Crystal record: FrRb2SbTe4 (I-42m)

FrRb2SbTe4 was modelled from FrRb2TaTe4 (I-42m; itself a constructed crystal) by replacing Ta by Sb.

Structure relaxed by HSE06 in the program VASP. Also run on that structure: LAK (VASP). Relaxed separately: r2SCAN (VASP) and the machine-learned potential PET-MAD-S 1.6.

Computing times, on virtual CPUs of a shared Intel Xeon server
Method | k-points | One run
HSE06 (VASP) | 2×2×2 | 9.2 min on 2 CPUs
r2SCAN (VASP) | 4×4×4 | 5.5 min on 2 CPUs
LAK (VASP) | 4×4×4 | 8.5 min on 1 CPU
DSH (VASP) | 2×2×2 | 4.1 min on 2 CPUs
PET-MAD-S 1.6 | n/a | under 1 s on 1 CPU
One run is the wall time to compute the 8-atom cell from scratch, at fixed geometry with those k-points, plus any analysis of its bands, orbitals and charges, which differs between methods. One run of DSH (VASP) leaves out the run for its permittivity. Semilocal runs correct the energies, forces and stresses of HSE06 (VASP) for a coarse k-mesh, and a single run's time leaves them out.

Spin-orbit coupling is left out of the properties listed below, though the crystal holds Sb and Te. The HSE06 k-mesh is coarse, which can put its gap about 0.05 eV off.

The crystal is tetragonal (I-42m). Its primitive cell in fractional coordinates:
a, b, c = 7.9, 7.9, 7.9 Å; α, β, γ = 110.86°, 110.86°, 106.73°
Rb 0.5 0 0.5
Rb 0 0.5 0.5
Te 0.5116 0.5116 0.3533
Te 0.4884 0.8417 0
Te 0.1583 0.1583 0.6467
Te 0.8417 0.4884 0
Sb 0.5 0.5 0
Fr 0 0 0

Fr has 4 Te at 3.87 Å; Rb has 4 Te at 3.65 Å; Sb has 4 Te at 2.73 Å.

At 0 K, PET-MAD-S 1.6 finds almost no stiffness against one strain.

Property | HSE06 | r2SCAN | PET-MAD-S 1.6 | LAK
Band gap (eV) | 1.60 | 0.95 | n/a | 1.26
Formation energy (eV/atom) | −0.760 | −0.817 | −0.808 | n/a
Volume per atom (Å³) | 47.36 | 46.38 | 45.82 | n/a
Harmonic-mean electron mass (m_e) | 0.560 | 0.557 | n/a | 0.565
Harmonic-mean hole mass (m_e) | 1.20 | 1.21 | n/a | 1.23

In HSE06 the gap is direct; the valence edge is mainly Te p; the conduction edge is mainly Te p and Sb s. The hybrid DSH in the program VASP disagrees on the band gap, giving 2.14 eV. PBEsol in the program VASP disagrees on the band gap, giving 0.54 eV.